Relaxed structures from a DFT study of an adlayer of acac on Co/Si-terminated CoSi2(110)

They can include metastable forms and reference structures, such as a clean host or a free molecule. Learned potentials proposed many of the starting structures, and made any amorphous part.

A slab (C5Co40H7O2Si80), relaxed in rev-vdW-DF2 with the first 72 atoms held:
134
Lattice="13.1029 0 0 -4.3676 12.3535 0 0 0 27.5" pbc="T T F"
Co 0 0 6
Co 6.551 0 6
Si 2.184 0.772 6
Si 8.735 0.772 6
Si 0 2.316 6
Si 6.551 2.316 6
Co 2.184 3.088 6
Co 8.735 3.088 6
Si 4.368 3.861 6
Si 10.919 3.861 6
Si 2.184 5.405 6
Si 8.735 5.405 6
Co -2.184 6.177 6
Co 4.368 6.177 6
Si 0 6.949 6
Si 6.551 6.949 6
Si -2.184 8.493 6
Si 4.368 8.493 6
Co 0 9.265 6
Co 6.552 9.265 6
Si 2.184 10.037 6
Si 8.735 10.037 6
Si 0 11.581 6
Si 6.551 11.581 6
Co 3.276 0 7.891
Co 9.827 0 7.891
Si 5.46 0.772 7.891
Si 12.011 0.772 7.891
Si 3.276 2.316 7.891
Si 9.827 2.316 7.891
Co -1.092 3.088 7.891
Co 5.459 3.088 7.891
Si 1.092 3.861 7.891
Si 7.643 3.861 7.891
Si -1.092 5.405 7.891
Si 5.46 5.405 7.891
Co 1.092 6.177 7.891
Co 7.643 6.177 7.891
Si 3.276 6.949 7.891
Si 9.827 6.949 7.891
Si 1.092 8.493 7.891
Si 7.643 8.493 7.891
Co -3.276 9.265 7.891
Co 3.276 9.265 7.891
Si -1.092 10.037 7.891
Si 5.46 10.037 7.891
Si -3.276 11.581 7.891
Si 3.276 11.581 7.891
Co 0 0 9.783
Co 6.551 0 9.783
Si 2.184 0.772 9.783
Si 8.735 0.772 9.783
Si 0 2.316 9.783
Si 6.551 2.316 9.783
Co 2.184 3.088 9.783
Co 8.735 3.088 9.783
Si 4.368 3.861 9.783
Si 10.919 3.861 9.783
Si 2.184 5.405 9.783
Si 8.735 5.405 9.783
Co -2.184 6.177 9.783
Co 4.368 6.177 9.783
Si 0 6.949 9.783
Si 6.551 6.949 9.783
Si -2.184 8.493 9.783
Si 4.368 8.493 9.783
Co 0 9.265 9.783
Co 6.552 9.265 9.783
Si 2.184 10.037 9.783
Si 8.735 10.037 9.783
Si 0 11.581 9.783
Si 6.551 11.581 9.783
Si 11.979 0.794 11.611
Co -1.086 3.083 11.636
Co 5.47 3.104 11.62
Co 1.088 6.184 11.64
Co 7.633 6.161 11.621
Co 3.268 9.267 11.641
Co 5.467 12.349 11.636
Co 3.273 0.011 11.738
Si 5.486 0.796 11.685
Si 3.287 2.349 11.703
Si 9.813 2.325 11.7
Si 7.664 3.845 11.713
Si 1.095 3.865 11.681
Si -1.087 5.396 11.666
Si 5.44 5.419 11.715
Si 3.285 6.942 11.699
Si 9.814 6.917 11.685
Si 1.09 8.494 11.68
Si 7.617 8.472 11.703
Co 9.816 9.264 11.738
Si -1.082 10.03 11.736
Si 5.456 10.033 11.681
Si -3.305 11.602 11.719
Si 3.286 11.581 11.666
Co 6.663 0.038 13.517
Co 12.913 0.135 13.466
Si 2.056 0.842 13.506
Si 6.526 2.35 13.547
Co 2.193 3.188 13.542
Si 8.698 5.414 13.546
Co 10.922 6.061 13.516
Si -2.143 8.366 13.508
Co 6.462 9.224 13.542
Si 8.628 10.134 13.507
Si 0.133 11.587 13.508
Si 8.824 0.779 13.553
Si 0.03 2.414 13.609
Co 8.743 3.079 13.597
Si 4.415 3.841 13.551
Si 10.938 3.776 13.552
Si 2.162 5.48 13.553
Co 4.362 6.181 13.597
Si -0.019 6.934 13.556
Si 6.585 6.911 13.55
Si 4.291 8.488 13.553
Co 0.031 9.245 13.607
Si 2.193 10.062 13.555
Si 6.47 11.521 13.609
O 2.315 0.1 15.001
O 9.416 10.141 15
C -1.165 10.093 15.12
C -2.506 9.355 15.157
C -0.918 11.603 15.159
H -0.464 9.598 15.817
H 4.497 0.75 16.306
H 9.534 7.869 16.308
C -2.666 8.489 16.402
C -0.153 12.044 16.402
H -1.8 7.824 16.54
H 0.763 11.451 16.539
H -2.767 9.134 17.29
H -0.793 11.925 17.291

A slab (C5Co40H7O2Si80), relaxed in rev-vdW-DF2 with the first 72 atoms held:
134
Lattice="13.1029 0 0 -4.3676 12.3535 0 0 0 27.5" pbc="T T F"
Co 0 0 6
Co 6.551 0 6
Si 2.184 0.772 6
Si 8.735 0.772 6
Si 0 2.316 6
Si 6.551 2.316 6
Co 2.184 3.088 6
Co 8.735 3.088 6
Si 4.368 3.861 6
Si 10.919 3.861 6
Si 2.184 5.405 6
Si 8.735 5.405 6
Co -2.184 6.177 6
Co 4.368 6.177 6
Si 0 6.949 6
Si 6.551 6.949 6
Si -2.184 8.493 6
Si 4.368 8.493 6
Co 0 9.265 6
Co 6.552 9.265 6
Si 2.184 10.037 6
Si 8.735 10.037 6
Si 0 11.581 6
Si 6.551 11.581 6
Co 3.276 0 7.891
Co 9.827 0 7.891
Si 5.46 0.772 7.891
Si 12.011 0.772 7.891
Si 3.276 2.316 7.891
Si 9.827 2.316 7.891
Co -1.092 3.088 7.891
Co 5.459 3.088 7.891
Si 1.092 3.861 7.891
Si 7.643 3.861 7.891
Si -1.092 5.405 7.891
Si 5.46 5.405 7.891
Co 1.092 6.177 7.891
Co 7.643 6.177 7.891
Si 3.276 6.949 7.891
Si 9.827 6.949 7.891
Si 1.092 8.493 7.891
Si 7.643 8.493 7.891
Co -3.276 9.265 7.891
Co 3.276 9.265 7.891
Si -1.092 10.037 7.891
Si 5.46 10.037 7.891
Si -3.276 11.581 7.891
Si 3.276 11.581 7.891
Co 0 0 9.783
Co 6.551 0 9.783
Si 2.184 0.772 9.783
Si 8.735 0.772 9.783
Si 0 2.316 9.783
Si 6.551 2.316 9.783
Co 2.184 3.088 9.783
Co 8.735 3.088 9.783
Si 4.368 3.861 9.783
Si 10.919 3.861 9.783
Si 2.184 5.405 9.783
Si 8.735 5.405 9.783
Co -2.184 6.177 9.783
Co 4.368 6.177 9.783
Si 0 6.949 9.783
Si 6.551 6.949 9.783
Si -2.184 8.493 9.783
Si 4.368 8.493 9.783
Co 0 9.265 9.783
Co 6.552 9.265 9.783
Si 2.184 10.037 9.783
Si 8.735 10.037 9.783
Si 0 11.581 9.783
Si 6.551 11.581 9.783
Co 3.236 0.015 11.612
Si 3.3 2.307 11.62
Co -3.25 9.261 11.627
Co 3.33 9.257 11.6
Co 5.419 12.338 11.613
Si 5.437 0.737 11.688
Si 11.968 0.725 11.683
Si 9.789 2.282 11.68
Co 5.47 3.076 11.663
Co 11.992 3.09 11.748
Si 1.103 3.864 11.698
Si 7.636 3.877 11.654
Si 5.457 5.395 11.685
Co 1.078 6.198 11.736
Co 7.644 6.196 11.652
Si 3.293 6.944 11.713
Si 9.85 6.955 11.717
Si 1.149 8.545 11.663
Si 7.659 8.52 11.713
Si 5.502 10.025 11.721
Si -1.086 10.071 11.655
Si -3.314 11.575 11.696
Si 3.242 11.565 11.701
Si -1.115 5.444 11.786
Si 0.113 2.15 13.4
Si 6.504 2.177 13.547
Co 2.258 2.922 13.467
Co 8.639 3.058 13.49
Si 10.816 3.899 13.515
Si 8.748 5.378 13.533
Co 4.419 6.168 13.542
Si -0.01 7.24 13.475
Co 0.133 9.552 13.494
Si 2.11 0.637 13.619
Si 8.654 0.722 13.56
Si 4.347 3.866 13.574
Si 2.185 5.265 13.557
Si 6.581 6.996 13.553
Si 4.402 8.498 13.558
Si -2.079 8.658 13.577
Co 6.62 9.32 13.61
Si 2.4 9.913 13.601
Si 8.85 9.936 13.582
Si 6.393 11.644 13.575
Si -0.203 11.781 13.647
Co 2.046 12.194 13.58
Co 8.636 12.237 13.579
Co -2.215 6.303 13.68
O 11.593 3.867 15.047
O 1.253 5.331 14.977
C 0.432 6.482 15.204
C 11.245 5.109 15.582
C -1.017 6.22 15.564
H 2.109 7.65 15.903
H 9.288 4.421 16.201
H -1.413 7.042 16.169
C 1.1 7.374 16.241
H 0.528 8.3 16.406
C 10.125 5.021 16.586
H 9.755 6.013 16.876
H 1.183 6.829 17.197
H 10.516 4.508 17.482

A slab (C5Co40H7O2Si80), relaxed in rev-vdW-DF2 with the first 72 atoms held:
134
Lattice="13.1029 0 0 -4.3676 12.3535 0 0 0 27.5" pbc="T T F"
Co 0 0 6
Co 6.551 0 6
Si 2.184 0.772 6
Si 8.735 0.772 6
Si 0 2.316 6
Si 6.551 2.316 6
Co 2.184 3.088 6
Co 8.735 3.088 6
Si 4.368 3.861 6
Si 10.919 3.861 6
Si 2.184 5.405 6
Si 8.735 5.405 6
Co -2.184 6.177 6
Co 4.368 6.177 6
Si 0 6.949 6
Si 6.551 6.949 6
Si -2.184 8.493 6
Si 4.368 8.493 6
Co 0 9.265 6
Co 6.552 9.265 6
Si 2.184 10.037 6
Si 8.735 10.037 6
Si 0 11.581 6
Si 6.551 11.581 6
Co 3.276 0 7.891
Co 9.827 0 7.891
Si 5.46 0.772 7.891
Si 12.011 0.772 7.891
Si 3.276 2.316 7.891
Si 9.827 2.316 7.891
Co -1.092 3.088 7.891
Co 5.459 3.088 7.891
Si 1.092 3.861 7.891
Si 7.643 3.861 7.891
Si -1.092 5.405 7.891
Si 5.46 5.405 7.891
Co 1.092 6.177 7.891
Co 7.643 6.177 7.891
Si 3.276 6.949 7.891
Si 9.827 6.949 7.891
Si 1.092 8.493 7.891
Si 7.643 8.493 7.891
Co -3.276 9.265 7.891
Co 3.276 9.265 7.891
Si -1.092 10.037 7.891
Si 5.46 10.037 7.891
Si -3.276 11.581 7.891
Si 3.276 11.581 7.891
Co 0 0 9.783
Co 6.551 0 9.783
Si 2.184 0.772 9.783
Si 8.735 0.772 9.783
Si 0 2.316 9.783
Si 6.551 2.316 9.783
Co 2.184 3.088 9.783
Co 8.735 3.088 9.783
Si 4.368 3.861 9.783
Si 10.919 3.861 9.783
Si 2.184 5.405 9.783
Si 8.735 5.405 9.783
Co -2.184 6.177 9.783
Co 4.368 6.177 9.783
Si 0 6.949 9.783
Si 6.551 6.949 9.783
Si -2.184 8.493 9.783
Si 4.368 8.493 9.783
Co 0 9.265 9.783
Co 6.552 9.265 9.783
Si 2.184 10.037 9.783
Si 8.735 10.037 9.783
Si 0 11.581 9.783
Si 6.551 11.581 9.783
Co 3.288 0.012 11.619
Co 5.432 3.099 11.597
Si -1.037 5.398 11.603
Co 1.111 6.181 11.62
Si 9.83 6.983 11.643
Co -3.263 9.282 11.627
Co 5.476 12.323 11.609
Si 12.02 0.732 11.713
Si 5.473 0.776 11.686
Si 3.248 2.328 11.711
Si 7.615 3.822 11.719
Si 1.091 3.853 11.695
Si 5.423 5.413 11.728
Co 7.632 6.166 11.735
Si 3.273 6.968 11.666
Si 1.093 8.513 11.699
Si 7.648 8.49 11.7
Co 3.288 9.281 11.662
Si 5.482 10.01 11.703
Si -1.063 10.051 11.701
Si -3.268 11.589 11.701
Si 3.273 11.604 11.69
Si 9.762 2.284 11.752
Co 11.96 3.08 11.794
Si 8.895 5.351 13.393
Co -2.068 6.174 13.389
Si 0.081 2.213 13.484
Si 4.355 3.844 13.545
Co 4.217 6.184 13.535
Si -2.115 8.492 13.499
Si 2.216 10.108 13.532
Co 6.595 0.084 13.581
Si 8.839 0.638 13.554
Si 2.244 0.726 13.572
Si 6.324 2.373 13.571
Co 2.158 3.083 13.584
Si 10.802 3.87 13.611
Si 2.068 5.393 13.574
Si 6.475 6.848 13.641
Si 0.042 7.009 13.557
Si 4.379 8.47 13.567
Co 6.556 9.235 13.559
Co 0.053 9.332 13.569
Si 8.761 9.966 13.55
Si 6.549 11.567 13.56
Si 0.018 11.652 13.553
Co -4.339 12.299 13.583
Co 8.54 2.897 13.685
O 6.911 6.026 15.068
C 8.252 5.484 15.192
O 10.686 3.591 15.306
C 8.235 3.992 15.496
C 9.375 3.144 15.597
H 9.057 7.351 15.935
H 7.345 3.644 16.034
C 9.014 6.291 16.231
H 10.087 1.219 16.272
H 10.04 5.912 16.348
C 9.395 2.011 16.587
H 8.394 1.584 16.729
H 8.496 6.218 17.202
H 9.75 2.406 17.555

A slab (C5Co40H7O2Si80), relaxed in rev-vdW-DF2 with the first 72 atoms held:
134
Lattice="13.1029 0 0 -4.3676 12.3535 0 0 0 27.5" pbc="T T F"
Co 0 0 6
Co 6.551 0 6
Si 2.184 0.772 6
Si 8.735 0.772 6
Si 0 2.316 6
Si 6.551 2.316 6
Co 2.184 3.088 6
Co 8.735 3.088 6
Si 4.368 3.861 6
Si 10.919 3.861 6
Si 2.184 5.405 6
Si 8.735 5.405 6
Co -2.184 6.177 6
Co 4.368 6.177 6
Si 0 6.949 6
Si 6.551 6.949 6
Si -2.184 8.493 6
Si 4.368 8.493 6
Co 0 9.265 6
Co 6.552 9.265 6
Si 2.184 10.037 6
Si 8.735 10.037 6
Si 0 11.581 6
Si 6.551 11.581 6
Co 3.276 0 7.891
Co 9.827 0 7.891
Si 5.46 0.772 7.891
Si 12.011 0.772 7.891
Si 3.276 2.316 7.891
Si 9.827 2.316 7.891
Co -1.092 3.088 7.891
Co 5.459 3.088 7.891
Si 1.092 3.861 7.891
Si 7.643 3.861 7.891
Si -1.092 5.405 7.891
Si 5.46 5.405 7.891
Co 1.092 6.177 7.891
Co 7.643 6.177 7.891
Si 3.276 6.949 7.891
Si 9.827 6.949 7.891
Si 1.092 8.493 7.891
Si 7.643 8.493 7.891
Co -3.276 9.265 7.891
Co 3.276 9.265 7.891
Si -1.092 10.037 7.891
Si 5.46 10.037 7.891
Si -3.276 11.581 7.891
Si 3.276 11.581 7.891
Co 0 0 9.783
Co 6.551 0 9.783
Si 2.184 0.772 9.783
Si 8.735 0.772 9.783
Si 0 2.316 9.783
Si 6.551 2.316 9.783
Co 2.184 3.088 9.783
Co 8.735 3.088 9.783
Si 4.368 3.861 9.783
Si 10.919 3.861 9.783
Si 2.184 5.405 9.783
Si 8.735 5.405 9.783
Co -2.184 6.177 9.783
Co 4.368 6.177 9.783
Si 0 6.949 9.783
Si 6.551 6.949 9.783
Si -2.184 8.493 9.783
Si 4.368 8.493 9.783
Co 0 9.265 9.783
Co 6.552 9.265 9.783
Si 2.184 10.037 9.783
Si 8.735 10.037 9.783
Si 0 11.581 9.783
Si 6.551 11.581 9.783
Co 9.817 0.004 11.601
Si 3.313 2.328 11.643
Co 5.474 3.1 11.622
Si 1.09 3.906 11.636
Co 1.093 6.203 11.621
Co 7.647 6.195 11.628
Co -3.27 9.252 11.598
Co 3.29 9.272 11.633
Si 5.461 0.783 11.68
Si 9.796 2.312 11.701
Si 7.65 3.877 11.691
Si -1.089 5.412 11.689
Si 5.459 5.429 11.706
Si 9.841 6.941 11.698
Si 3.297 6.954 11.705
Si 1.101 8.51 11.695
Si 7.634 8.511 11.692
Si -1.095 9.998 11.699
Si 5.476 10.031 11.684
Si 3.259 11.59 11.691
Si 12.003 0.713 11.766
Co -1.069 3.042 11.786
Si -3.345 11.552 11.778
Co -1.142 12.349 11.761
Co 2.213 3.152 13.415
Si 10.793 3.935 13.448
Si 0.114 11.481 13.422
Si 8.736 0.768 13.53
Si 2.09 0.86 13.51
Si 6.49 2.331 13.545
Si 4.385 3.902 13.536
Si 2.211 5.446 13.544
Si 0.03 6.902 13.544
Co 6.549 0.009 13.556
Si 0.089 2.249 13.582
Co 8.683 3.105 13.566
Si 8.682 5.453 13.582
Co -2.179 6.189 13.564
Co 4.405 6.234 13.577
Si 6.601 6.973 13.553
Si -2.208 8.523 13.568
Si 4.379 8.548 13.554
Co 0.024 9.226 13.57
Co 6.583 9.317 13.588
Si 8.829 9.864 13.568
Si 2.24 10.003 13.578
Si 6.326 11.597 13.559
Co 8.525 12.165 13.764
O 2.49 0.448 15.17
O -0.247 2.216 15.259
C 12.423 0.892 15.477
H 10.385 1.541 15.798
C -2.73 12.053 15.868
C -4.124 12.178 15.853
H -1.524 10.309 16.063
C 11.148 0.923 16.289
H 8.483 11.386 16.42
H 6.367 12.275 16.467
C -2.058 11.028 16.712
H 11.385 1.394 17.26
H -1.29 11.523 17.327
H -2.76 10.485 17.356

A slab (C10Co40H14O4Si80), relaxed in rev-vdW-DF2 with the first 72 atoms held:
148
Lattice="13.1029 0 0 -4.3676 12.3535 0 0 0 27.5" pbc="T T F"
Co 0 0 6
Co 6.551 0 6
Si 2.184 0.772 6
Si 8.735 0.772 6
Si 0 2.316 6
Si 6.551 2.316 6
Co 2.184 3.088 6
Co 8.735 3.088 6
Si 4.368 3.861 6
Si 10.919 3.861 6
Si 2.184 5.405 6
Si 8.735 5.405 6
Co -2.184 6.177 6
Co 4.368 6.177 6
Si 0 6.949 6
Si 6.551 6.949 6
Si -2.184 8.493 6
Si 4.368 8.493 6
Co 0 9.265 6
Co 6.552 9.265 6
Si 2.184 10.037 6
Si 8.735 10.037 6
Si 0 11.581 6
Si 6.551 11.581 6
Co 3.276 0 7.891
Co 9.827 0 7.891
Si 5.46 0.772 7.891
Si 12.011 0.772 7.891
Si 3.276 2.316 7.891
Si 9.827 2.316 7.891
Co -1.092 3.088 7.891
Co 5.459 3.088 7.891
Si 1.092 3.861 7.891
Si 7.643 3.861 7.891
Si -1.092 5.405 7.891
Si 5.46 5.405 7.891
Co 1.092 6.177 7.891
Co 7.643 6.177 7.891
Si 3.276 6.949 7.891
Si 9.827 6.949 7.891
Si 1.092 8.493 7.891
Si 7.643 8.493 7.891
Co -3.276 9.265 7.891
Co 3.276 9.265 7.891
Si -1.092 10.037 7.891
Si 5.46 10.037 7.891
Si -3.276 11.581 7.891
Si 3.276 11.581 7.891
Co 0 0 9.783
Co 6.551 0 9.783
Si 2.184 0.772 9.783
Si 8.735 0.772 9.783
Si 0 2.316 9.783
Si 6.551 2.316 9.783
Co 2.184 3.088 9.783
Co 8.735 3.088 9.783
Si 4.368 3.861 9.783
Si 10.919 3.861 9.783
Si 2.184 5.405 9.783
Si 8.735 5.405 9.783
Co -2.184 6.177 9.783
Co 4.368 6.177 9.783
Si 0 6.949 9.783
Si 6.551 6.949 9.783
Si -2.184 8.493 9.783
Si 4.368 8.493 9.783
Co 0 9.265 9.783
Co 6.552 9.265 9.783
Si 2.184 10.037 9.783
Si 8.735 10.037 9.783
Si 0 11.581 9.783
Si 6.551 11.581 9.783
Si 9.906 2.338 11.617
Co -1.045 3.065 11.609
Si 1.091 3.888 11.63
Si 7.666 3.942 11.632
Co 7.603 6.209 11.588
Si 1.135 8.464 11.573
Co 3.284 9.251 11.612
Si 5.475 0.78 11.702
Si 12.022 0.756 11.683
Si 3.295 2.331 11.693
Co 5.489 3.095 11.724
Si -1.097 5.369 11.665
Si 5.429 5.417 11.723
Co 1.073 6.189 11.658
Si 3.266 6.921 11.698
Si 9.794 6.893 11.697
Si 7.608 8.487 11.683
Co -3.257 9.215 11.729
Si -1.065 9.977 11.725
Si 5.436 10.04 11.671
Si -3.269 11.55 11.715
Si 3.256 11.575 11.69
Co -1.07 12.326 11.749
Co 9.796 0.022 11.791
Si 6.85 2.416 13.396
Co 9.025 3.371 13.419
Co 0.172 9.024 13.436
Si 2.145 0.866 13.506
Co 2.091 3.175 13.457
Co 10.8 5.878 13.537
Si 6.508 6.913 13.55
Si -2.066 8.285 13.501
Co 6.424 9.222 13.524
Si 8.629 9.954 13.505
Si 2.215 10.057 13.54
Si 0.094 11.409 13.523
Si 6.615 11.479 13.49
Si 8.812 1.05 13.61
Si 0.002 2.216 13.568
Si 4.321 3.795 13.603
Si 2.137 5.452 13.619
Si 8.543 5.603 13.608
Co 4.306 6.18 13.572
Si -0.129 6.716 13.645
Si 4.257 8.486 13.569
Co 8.725 12.275 13.596
Co 2.22 12.351 13.579
Si 11.231 3.657 13.718
O 4.8 3.009 15.038
O -2.318 9.024 15.002
O -0.725 11.41 15.006
C -3.241 11.383 15.102
C -1.928 12.171 15.147
C 6.166 2.533 15.181
C -3.454 9.866 15.166
O 8.648 0.699 15.297
C 6.199 1.031 15.432
C 7.354 0.226 15.57
H -3.963 11.858 15.793
H 5.298 0.61 15.886
H 6.849 4.412 16.001
H 3.714 10.642 16.189
C 6.858 3.342 16.262
H 8.602 8.355 16.295
C 2.527 0.667 16.415
H 3.361 1.379 16.352
H 7.902 3.017 16.386
C 8.88 9.414 16.4
H 7.961 10.003 16.538
C 3.009 11.416 16.52
H 1.605 1.25 16.555
H 2.008 10.978 16.64
H 6.326 3.21 17.219
H 2.665 0.01 17.29
H 9.516 9.527 17.294
H 3.349 11.785 17.505

A slab (C10Co40H14O4Si80), relaxed in rev-vdW-DF2 with the first 72 atoms held:
148
Lattice="13.1029 0 0 -4.3676 12.3535 0 0 0 27.5" pbc="T T F"
Co 0 0 6
Co 6.551 0 6
Si 2.184 0.772 6
Si 8.735 0.772 6
Si 0 2.316 6
Si 6.551 2.316 6
Co 2.184 3.088 6
Co 8.735 3.088 6
Si 4.368 3.861 6
Si 10.919 3.861 6
Si 2.184 5.405 6
Si 8.735 5.405 6
Co -2.184 6.177 6
Co 4.368 6.177 6
Si 0 6.949 6
Si 6.551 6.949 6
Si -2.184 8.493 6
Si 4.368 8.493 6
Co 0 9.265 6
Co 6.552 9.265 6
Si 2.184 10.037 6
Si 8.735 10.037 6
Si 0 11.581 6
Si 6.551 11.581 6
Co 3.276 0 7.891
Co 9.827 0 7.891
Si 5.46 0.772 7.891
Si 12.011 0.772 7.891
Si 3.276 2.316 7.891
Si 9.827 2.316 7.891
Co -1.092 3.088 7.891
Co 5.459 3.088 7.891
Si 1.092 3.861 7.891
Si 7.643 3.861 7.891
Si -1.092 5.405 7.891
Si 5.46 5.405 7.891
Co 1.092 6.177 7.891
Co 7.643 6.177 7.891
Si 3.276 6.949 7.891
Si 9.827 6.949 7.891
Si 1.092 8.493 7.891
Si 7.643 8.493 7.891
Co -3.276 9.265 7.891
Co 3.276 9.265 7.891
Si -1.092 10.037 7.891
Si 5.46 10.037 7.891
Si -3.276 11.581 7.891
Si 3.276 11.581 7.891
Co 0 0 9.783
Co 6.551 0 9.783
Si 2.184 0.772 9.783
Si 8.735 0.772 9.783
Si 0 2.316 9.783
Si 6.551 2.316 9.783
Co 2.184 3.088 9.783
Co 8.735 3.088 9.783
Si 4.368 3.861 9.783
Si 10.919 3.861 9.783
Si 2.184 5.405 9.783
Si 8.735 5.405 9.783
Co -2.184 6.177 9.783
Co 4.368 6.177 9.783
Si 0 6.949 9.783
Si 6.551 6.949 9.783
Si -2.184 8.493 9.783
Si 4.368 8.493 9.783
Co 0 9.265 9.783
Co 6.552 9.265 9.783
Si 2.184 10.037 9.783
Si 8.735 10.037 9.783
Si 0 11.581 9.783
Si 6.551 11.581 9.783
Co 3.255 0.057 11.605
Si 11.964 0.781 11.626
Co 5.494 3.046 11.609
Si -1.045 5.401 11.582
Co 1.063 6.239 11.621
Co 3.303 9.202 11.603
Si -3.235 11.586 11.608
Si 5.434 0.743 11.652
Si 3.301 2.377 11.687
Si 7.644 3.813 11.693
Si 1.154 3.945 11.668
Si 5.441 5.335 11.679
Si 3.272 6.909 11.683
Si 9.835 6.966 11.672
Si 1.086 8.538 11.699
Co 9.824 9.269 11.732
Si 5.47 10.009 11.733
Si -1.084 10.093 11.699
Si 3.235 11.488 11.659
Co 5.416 12.343 11.75
Si 9.798 2.311 11.756
Co -1.062 3.086 11.76
Co 7.625 6.181 11.752
Si 7.62 8.518 11.771
Co 0.14 0.192 13.357
Si 8.918 5.268 13.37
Co -2.056 6.115 13.402
Si 8.431 0.614 13.494
Si 0.319 2.445 13.467
Co 4.24 5.974 13.543
Si 6.412 6.868 13.549
Si 4.343 8.364 13.544
Si 8.69 10.278 13.471
Co 1.924 12.076 13.491
Si 2.299 0.994 13.593
Si 6.446 2.11 13.557
Co 2.389 3.387 13.568
Si 10.912 3.825 13.571
Si 1.969 5.635 13.635
Si 0.029 7.128 13.629
Si -2.105 8.459 13.57
Co 0.115 9.489 13.563
Si 2.388 9.835 13.626
Si 6.691 11.711 13.569
Co 8.629 3.018 13.655
Si 4.648 3.724 13.663
Co 6.504 9.265 13.664
Si -0.306 11.738 13.673
O 10.66 0.143 15.025
O 10.048 8.443 14.989
O 11.089 3.171 15.142
O 7.23 6.864 15.068
C 9.286 0.496 15.233
C 9.161 9.551 15.198
C 7.71 9.242 15.54
C 9.01 1.947 15.569
C 9.769 3.117 15.593
C 6.877 8.121 15.574
H -2.337 10.806 15.919
H 4.381 10.874 15.908
H 8.076 2.045 16.131
H 7.292 10.068 16.128
H 9.743 5.212 16.151
H 4.917 7.447 16.213
C -3.339 10.485 16.24
C 4.315 11.913 16.267
H -3.959 11.383 16.383
H 3.253 12.139 16.448
C 9.417 4.236 16.54
C 5.767 8.034 16.59
H 8.338 4.278 16.74
H 5.414 9.025 16.904
H -3.248 9.952 17.202
H 4.867 12.003 17.219
H 9.952 4.059 17.49
H 6.166 7.507 17.475

A slab (C10Co40H14O4Si80), relaxed in rev-vdW-DF2 with the first 72 atoms held:
148
Lattice="13.1029 0 0 -4.3676 12.3535 0 0 0 27.5" pbc="T T F"
Co 0 0 6
Co 6.551 0 6
Si 2.184 0.772 6
Si 8.735 0.772 6
Si 0 2.316 6
Si 6.551 2.316 6
Co 2.184 3.088 6
Co 8.735 3.088 6
Si 4.368 3.861 6
Si 10.919 3.861 6
Si 2.184 5.405 6
Si 8.735 5.405 6
Co -2.184 6.177 6
Co 4.368 6.177 6
Si 0 6.949 6
Si 6.551 6.949 6
Si -2.184 8.493 6
Si 4.368 8.493 6
Co 0 9.265 6
Co 6.552 9.265 6
Si 2.184 10.037 6
Si 8.735 10.037 6
Si 0 11.581 6
Si 6.551 11.581 6
Co 3.276 0 7.891
Co 9.827 0 7.891
Si 5.46 0.772 7.891
Si 12.011 0.772 7.891
Si 3.276 2.316 7.891
Si 9.827 2.316 7.891
Co -1.092 3.088 7.891
Co 5.459 3.088 7.891
Si 1.092 3.861 7.891
Si 7.643 3.861 7.891
Si -1.092 5.405 7.891
Si 5.46 5.405 7.891
Co 1.092 6.177 7.891
Co 7.643 6.177 7.891
Si 3.276 6.949 7.891
Si 9.827 6.949 7.891
Si 1.092 8.493 7.891
Si 7.643 8.493 7.891
Co -3.276 9.265 7.891
Co 3.276 9.265 7.891
Si -1.092 10.037 7.891
Si 5.46 10.037 7.891
Si -3.276 11.581 7.891
Si 3.276 11.581 7.891
Co 0 0 9.783
Co 6.551 0 9.783
Si 2.184 0.772 9.783
Si 8.735 0.772 9.783
Si 0 2.316 9.783
Si 6.551 2.316 9.783
Co 2.184 3.088 9.783
Co 8.735 3.088 9.783
Si 4.368 3.861 9.783
Si 10.919 3.861 9.783
Si 2.184 5.405 9.783
Si 8.735 5.405 9.783
Co -2.184 6.177 9.783
Co 4.368 6.177 9.783
Si 0 6.949 9.783
Si 6.551 6.949 9.783
Si -2.184 8.493 9.783
Si 4.368 8.493 9.783
Co 0 9.265 9.783
Co 6.552 9.265 9.783
Si 2.184 10.037 9.783
Si 8.735 10.037 9.783
Si 0 11.581 9.783
Si 6.551 11.581 9.783
Co 3.272 0.007 11.63
Si 5.418 0.807 11.599
Co 5.458 3.093 11.618
Si 5.487 5.388 11.63
Co 7.64 6.184 11.63
Si 9.786 6.984 11.599
Co -3.277 9.27 11.618
Si -3.248 11.565 11.63
Co 9.828 0.019 11.734
Si 12.041 0.755 11.709
Si 3.264 2.312 11.669
Co 12.004 3.077 11.726
Si 1.081 3.838 11.685
Si 7.659 3.864 11.721
Si -1.085 5.409 11.658
Co 1.093 6.196 11.734
Si 3.306 6.931 11.709
Si 7.632 8.489 11.669
Co 3.269 9.253 11.726
Si -1.076 10.04 11.721
Si 5.449 10.015 11.685
Si 3.282 11.586 11.658
Si 9.799 2.36 11.79
Si 1.064 8.537 11.789
Co 6.466 0.147 13.409
Si 10.853 4.067 13.441
Si 2.318 5.257 13.4
Co 10.834 6.324 13.409
Si 2.117 10.244 13.441
Si 6.686 11.434 13.4
Si 8.648 0.839 13.486
Co 2.182 3.002 13.53
Co 4.467 5.997 13.492
Si -0.088 7.016 13.486
Co 6.55 9.179 13.53
Co -4.269 12.173 13.492
Si 2.198 0.709 13.6
Si -0.021 2.156 13.571
Si 6.523 2.409 13.574
Si 4.385 3.717 13.609
Si 8.696 5.49 13.585
Si 6.566 6.886 13.6
Si 4.347 8.333 13.571
Si -2.212 8.586 13.574
Si 8.752 9.894 13.609
Si -0.039 11.667 13.585
Co 8.668 3.19 13.705
Co -0.067 9.367 13.705
O 12.119 2.191 14.976
O 3.384 8.368 14.976
O 9.357 0.768 15.053
O 0.622 6.944 15.052
C 11.314 3.35 15.191
C 2.579 9.527 15.191
C 9.015 2.012 15.59
C 9.873 3.11 15.579
C 0.281 8.189 15.589
C 1.138 9.287 15.578
H -0.095 4.538 15.834
H 4.273 10.715 15.835
H 7.033 1.387 16.194
H 9.491 3.938 16.186
C -1.097 4.263 16.193
H -1.702 7.564 16.193
H 0.756 10.115 16.185
C 3.271 10.44 16.193
H -1.669 5.188 16.353
H 2.699 11.366 16.353
C 7.897 1.937 16.595
C -0.837 8.113 16.595
H 7.566 2.935 16.909
H -1.168 9.112 16.91
H -0.994 3.735 17.157
H 3.373 9.912 17.157
H 8.267 1.387 17.478
H -0.468 7.563 17.478
